Relaxed surfaces of MgTl2O4 (P4122)

Miller indices refer to the conventional cell with roughly a = 6.5 Å, c = 9.1 Å. A slab's termination, or an adsorbate's site, needn't be the most stable one. Unless it was free, the lattice is the bulk crystal's, which may come from another functional.

A (001) slab (16 Mg, 64 O and 32 Tl atoms), relaxed in r2SCAN:
112
Lattice="9.1479 0 0 0 9.1479 0 0 0 32.6658" pbc="T T F"
O 3.596 1.553 7.879
Tl 2.091 0.315 8.009
O 8.11 0.928 8.167
O 3.302 5.551 8.186
Tl 5.914 1.256 8.347
O 1.443 3.404 8.339
O 5.957 8.24 8.338
Tl 1.168 5.606 8.354
O 8.253 6.05 8.368
O 0.906 7.962 8.433
Mg 3.495 3.541 8.472
Mg 7.986 8.091 8.518
O 5.492 3.269 8.558
Tl 4.617 6.854 9.315
Tl 9.086 2.358 9.427
O 3.57 3.419 10.519
Tl 7.893 5.773 10.541
O 8.165 8.017 10.54
O 3.214 8.161 10.502
Mg 5.654 3.499 10.587
O 1.235 0.984 10.666
O 5.63 1.347 10.695
O 7.767 3.504 10.668
O 5.676 5.594 10.749
O 1.059 5.935 10.651
Mg 1.063 8.022 10.68
Tl 3.439 1.259 10.804
Tl 2.289 4.596 11.788
Tl 6.887 9.147 11.819
O 5.713 3.588 12.714
O 1.167 8.16 12.73
O 7.782 5.642 12.847
Mg 1.079 1.073 12.913
O 1.06 3.191 12.915
Tl 7.926 3.368 12.923
Mg 5.645 5.655 12.877
O 5.606 7.782 12.929
Tl 3.36 7.905 12.887
O 3.213 1.04 13.005
O 8.171 1.15 13.102
O 3.577 5.717 13.1
Tl 9.125 6.883 14.022
Tl 4.607 2.357 14.084
O 0.993 1.141 15.017
O 5.581 5.707 14.996
O 5.939 1.052 15.201
Mg 8.075 1.071 15.189
O 8.088 3.223 15.188
Tl 1.221 3.35 15.189
O 1.349 5.633 15.181
Mg 3.503 5.654 15.196
O 3.516 7.778 15.183
Tl 5.782 7.917 15.209
O 3.428 3.587 15.388
O 8 8.138 15.365
Tl 6.83 4.586 16.348
Tl 2.257 9.136 16.318
O 8.002 0.987 17.278
O 3.426 5.583 17.301
Tl 5.795 1.224 17.477
O 3.514 1.351 17.477
O 1.366 3.522 17.464
Mg 3.501 3.503 17.477
Tl 1.208 5.805 17.457
O 8.09 5.944 17.482
O 5.923 8.089 17.485
Mg 8.077 8.068 17.47
O 5.567 3.432 17.648
O 1.007 8.015 17.669
Tl 0.033 2.216 18.582
Tl 4.552 6.839 18.644
O 3.598 3.424 19.564
O 8.151 8.005 19.565
Tl 3.352 1.206 19.743
O 7.787 3.534 19.661
O 1.032 5.94 19.737
O 5.634 1.383 19.751
Mg 5.653 3.501 19.753
Tl 7.934 5.816 19.779
Mg 1.071 8.066 19.789
O 3.208 8.079 19.819
O 5.741 5.562 19.936
O 1.139 0.986 19.952
Tl 2.313 4.575 20.847
Tl 6.863 9.126 20.878
Tl 8.013 3.315 21.862
O 1.103 8.127 21.917
O 3.193 1.07 21.998
O 1.056 3.227 21.97
O 5.809 3.59 21.999
Mg 5.637 5.699 21.986
O 5.633 7.787 22.015
Mg 1.08 1.075 22.079
O 8.144 1.155 22.147
O 3.591 5.705 22.126
Tl 3.319 7.949 22.125
O 7.788 5.561 22.164
Tl 4.512 2.216 23.238
Tl 0.043 6.868 23.351
O 0.918 1.305 24.108
Mg 3.412 5.631 24.148
Mg 8.069 1.032 24.194
O 5.48 5.76 24.233
O 6.017 1.17 24.326
Tl 1.34 3.318 24.318
O 1.383 5.481 24.328
O 3.679 7.672 24.298
Tl 5.742 8.116 24.312
O 3.536 3.646 24.499
O 7.876 8.17 24.479
Tl 6.665 4.259 24.656
O 8.17 3.02 24.787

A (001) slab (8 Mg, 32 O and 16 Tl atoms), relaxed in r2SCAN with the first 28 atoms held:
56
Lattice="6.4685 0 0 0 6.4685 0 0 0 31.713" pbc="T T F"
O 0.1 4.954 11.766
O 3.025 4.942 11.945
Mg 1.521 0 11.955
O 3.025 1.526 11.966
Tl 1.511 3.234 11.955
O 0.1 1.514 12.144
Tl 4.878 4.878 13.097
O 1.514 0.1 14.05
Mg 0 1.521 14.238
Tl 3.234 1.511 14.238
O 1.526 3.025 14.228
O 4.942 3.025 14.249
O 4.954 0.1 14.427
Tl 1.591 4.878 15.38
O 6.369 1.514 16.333
Mg 4.947 0 16.522
O 3.443 1.526 16.511
Tl 4.958 3.234 16.522
O 3.443 4.942 16.532
O 6.369 4.954 16.711
Tl 1.591 1.591 17.663
O 4.954 6.369 18.616
O 1.526 3.443 18.815
O 4.942 3.443 18.795
Mg 0 4.947 18.805
Tl 3.234 4.958 18.805
O 1.514 6.369 18.994
Tl 4.878 1.591 19.947
O 6.285 1.55 7.293
O 3.57 1.552 7.389
Tl 4.951 3.213 7.43
O 3.658 4.898 7.385
Mg 4.959 0.033 7.567
O 6.232 4.889 7.577
Tl 1.668 1.634 8.412
Tl 3.189 4.948 9.63
O 4.933 6.353 9.59
O 1.507 3.43 9.679
O 4.906 3.457 9.732
Mg 6.439 4.925 9.679
O 1.502 6.384 9.789
Tl 4.876 1.617 10.829
O 0.104 4.953 20.971
Mg 1.544 0.01 21.094
O 3.042 1.539 21.1
Tl 1.531 3.243 21.09
O 3.021 4.96 21.095
O 0.132 1.511 21.214
Tl 4.817 4.835 22.281
Mg 6.459 1.557 23.21
O 1.578 0.209 23.271
Tl 3.327 1.542 23.365
O 1.556 2.957 23.409
O 4.989 2.993 23.445
O 5.031 0.126 23.573
Tl 0.859 4.878 24.467

A (110) slab (12 Mg, 48 O and 24 Tl atoms), relaxed in r2SCAN:
84
Lattice="9.1479 0 0 0 9.1329 0 0 0 28.0468" pbc="T T F"
O 3.406 7.079 8.103
O 5.742 8.904 8.103
Tl 0 7.991 8.155
Tl 3.541 0.1 8.301
O 1.238 0.353 8.292
O 8.201 2.477 8.3
O 0.947 4.373 8.3
O 7.91 6.497 8.292
Tl 5.607 6.749 8.301
O 3.132 2.155 8.436
O 6.016 4.695 8.436
Mg 1.05 2.402 8.53
Mg 8.098 4.448 8.53
Tl 6.902 1.236 9.331
Tl 2.246 5.613 9.331
O 0.957 7.085 10.436
O 8.191 8.897 10.436
O 3.213 0.02 10.589
O 1.125 2.086 10.559
Tl 3.371 2.322 10.632
Tl 5.777 4.528 10.632
O 8.023 4.763 10.559
O 5.935 6.829 10.589
Mg 1.156 0.06 10.667
Mg 7.992 6.789 10.667
O 5.649 2.253 10.806
O 3.499 4.597 10.806
Tl 0 3.425 11.784
Tl 4.574 7.991 11.786
O 8.106 6.892 12.716
O 1.042 9.09 12.716
Tl 7.915 0.022 12.75
Tl 1.233 6.828 12.75
Mg 5.655 2.277 12.942
O 3.575 2.478 12.866
O 5.573 4.372 12.866
Mg 3.492 4.573 12.942
O 5.728 0.183 13.032
O 7.783 2.246 12.983
O 1.364 4.603 12.983
O 3.419 6.666 13.032
Tl 2.363 1.142 14.023
Tl 6.785 5.708 14.023
O 5.728 2.1 15.015
O 3.419 4.75 15.015
Mg 5.655 0.006 15.104
O 7.783 0.037 15.064
O 1.364 6.813 15.064
Mg 3.492 6.844 15.104
O 5.573 7.044 15.181
O 3.575 8.939 15.181
O 1.042 2.326 15.331
Tl 7.915 2.261 15.297
O 8.106 4.524 15.331
Tl 1.233 4.589 15.297
Tl 4.574 3.425 16.261
Tl 0 7.991 16.263
O 5.649 0.03 17.241
O 3.499 6.819 17.241
Mg 1.156 2.223 17.38
Mg 7.992 4.627 17.38
Tl 5.777 6.889 17.415
Tl 3.371 9.094 17.415
O 1.125 0.197 17.488
O 3.213 2.263 17.458
O 5.935 4.587 17.458
O 8.023 6.653 17.488
O 8.191 2.519 17.61
O 0.957 4.331 17.61
Tl 6.902 1.047 18.716
Tl 2.246 5.803 18.716
Mg 8.098 6.968 19.516
Mg 1.05 9.014 19.516
O 3.132 0.128 19.611
O 6.016 6.721 19.611
Tl 3.541 2.183 19.745
Tl 5.607 4.667 19.745
O 0.947 7.043 19.746
O 8.201 8.939 19.746
O 1.238 1.93 19.755
O 7.91 4.92 19.755
O 5.742 2.512 19.944
Tl 0 3.425 19.892
O 3.406 4.338 19.944

A (211) slab (16 Mg, 64 O and 32 Tl atoms), relaxed in r2SCAN with the first 47 atoms held:
112
Lattice="11.1916 0 0 -3.7142 12.3814 0 0 0 25.2585" pbc="T T F"
O 1.999 8.352 10.557
O 7.369 8.381 10.554
O 6.631 11.043 10.581
O 1.154 11.29 10.664
O 2.754 5.11 10.785
Tl 1.875 1.416 10.876
Tl -0.012 7.597 10.944
Mg 5.59 0.798 11.173
Tl -0.873 4.018 11.209
Mg 2.859 10.201 11.214
Tl 4.6 3.87 11.3
Tl 3.733 7.095 11.346
Mg -2.847 10.068 11.296
Tl 9.304 0.254 11.588
Tl 7.477 6.509 11.611
O 6.463 2.651 11.802
O 4.573 9.122 11.758
O 3.527 12.075 11.842
O -1.142 9.083 12.016
O -1.969 11.907 11.959
O 0.973 2.996 12.08
O 0.096 5.805 12.131
O 5.467 5.821 12.108
Tl 0.006 10.924 12.543
Mg 1.863 4.839 12.716
O 4.716 0.517 13.109
O 1.982 9.957 13.153
O 3.63 3.88 13.311
O 9.451 3.851 13.315
O 2.893 6.542 13.339
O 7.677 9.777 13.25
O 8.607 6.789 13.421
O 10.207 0.609 13.543
Tl 5.614 9.296 13.634
Tl 7.441 3.096 13.702
Mg -1.863 8.679 13.931
Mg -0.879 5.7 13.972
Tl 2.866 11.898 13.967
Tl -0.006 2.594 14.103
Mg 4.606 5.567 14.054
Tl -2.853 11.75 14.058
Tl 1.851 8.134 14.346
Tl 3.739 2.008 14.369
O 0.834 4.621 14.516
O -0.212 7.574 14.6
O -0.99 10.532 14.56
O 5.483 7.406 14.717
Mg 2.039 1.716 7.609
O 2.131 6.823 7.569
O 1.918 10.612 7.585
O 3.609 0.706 7.701
O 7.848 6.407 7.697
O 2.886 3.352 7.907
O 9.235 0.413 7.986
O 8.691 3.47 8.033
O 6.764 9.532 8.046
Tl 3.569 11.952 8.222
Tl 2.727 8.61 8.386
Tl 5.993 6.027 8.486
Tl 7.279 11.538 8.513
Mg 10.085 2.222 8.611
Mg 4.5 2.284 8.583
Mg 9.339 5.296 8.566
Tl 8.521 8.405 8.556
Tl 1.888 5.046 8.715
Tl 0.13 11.25 8.711
O 0.659 1.193 8.831
O -0.129 4.201 9.065
O -1.021 7.148 9.071
O 6.194 1.214 9.208
O 5.468 4.042 9.172
O -1.866 10.483 9.193
O 4.723 7.464 9.314
O 3.914 10.143 9.403
Tl 7.441 2.99 9.668
Mg 5.653 9.278 9.942
O 8.408 5 10.412
O 3.907 1.886 10.519
O 9.441 2.094 10.526
O 6.262 4.536 14.755
O 4.703 10.908 14.768
O 7.504 1.318 14.901
O 1.751 1.362 14.944
Tl 7.445 6.407 15.296
Mg 9.282 0.276 15.516
O 8.511 8.267 15.816
O 9.454 5.436 15.951
O 10.248 2.022 16.111
O 7.403 11.785 16.129
O 3.809 5.195 16.236
O 1.801 11.771 16.198
O 4.862 2.318 16.343
O 3.001 8.558 16.362
Tl 1.631 5.095 16.464
Mg 5.672 4.214 16.637
Tl -0.205 11.166 16.575
Mg 6.593 1.177 16.703
Mg 0.746 1.151 16.773
Tl 8.944 3.585 16.806
Tl 4.728 7.298 16.848
Tl -0.86 7.581 16.805
Tl 3.851 10.449 16.874
Tl 7.693 9.85 17.128
O 8.115 0.002 17.235
O 6.358 6.005 17.233
O 7.095 2.996 17.445
O 1.355 3.106 17.539
O 5.699 9.252 17.537
Tl 3.236 2.287 17.649
O 2.387 0.346 17.665
O 0.713 6.574 17.666
O -1.349 9.687 17.682

A (100) slab (8 Mg, 32 O and 16 Tl atoms), relaxed in r2SCAN with the first 22 atoms held:
56
Lattice="6.4685 0 0 0 9.1329 0 0 0 25.9023" pbc="T T F"
O 1.514 2.094 10.544
O 4.954 2.472 10.544
Mg 1.521 0 10.643
Mg 4.947 4.566 10.643
O 4.954 6.661 10.743
O 1.514 7.038 10.743
Tl 4.878 1.142 12.234
Tl 1.591 3.425 12.234
O 3.443 4.577 12.169
O 6.369 4.755 12.157
Mg 0 6.85 12.164
Tl 3.234 6.85 12.154
O 0.1 8.944 12.157
O 3.025 9.123 12.169
O 4.942 6.839 13.669
O 1.526 6.86 13.669
Tl 1.511 0 13.877
Tl 4.958 4.566 13.877
O 1.526 2.273 14.086
O 4.942 2.294 14.086
Tl 1.591 5.708 15.521
Tl 4.878 7.991 15.521
O 4.889 6.702 7.202
O 1.579 6.997 7.202
Tl 4.94 4.701 7.484
Tl 1.529 8.999 7.484
O 1.525 1.915 7.599
O 4.943 2.652 7.599
Tl 3.234 2.283 9.016
Tl 1.605 5.772 8.975
Tl 4.864 7.927 8.975
Mg 0 2.283 9.057
O 3.085 0.009 9.203
O 0.02 0.16 9.187
O 6.448 4.406 9.187
O 3.384 4.558 9.203
Tl 3.234 2.283 15.537
Mg 0 2.283 15.558
O 3.031 0.047 15.67
O 3.438 4.519 15.67
O 0.094 0.21 15.757
O 6.375 4.357 15.757
O 1.543 2.065 17.103
O 4.926 2.502 17.103
O 4.89 6.67 17.218
O 1.579 7.03 17.218
Mg 4.864 4.583 17.275
Mg 1.605 9.116 17.275
Tl 5.066 0.792 18.275
Tl 1.402 3.774 18.275
Mg 0 6.85 18.328
O 3.297 4.775 18.732
Tl 3.234 6.85 18.71
O 3.172 8.925 18.732
O 6.294 4.963 18.808
O 0.174 8.737 18.808
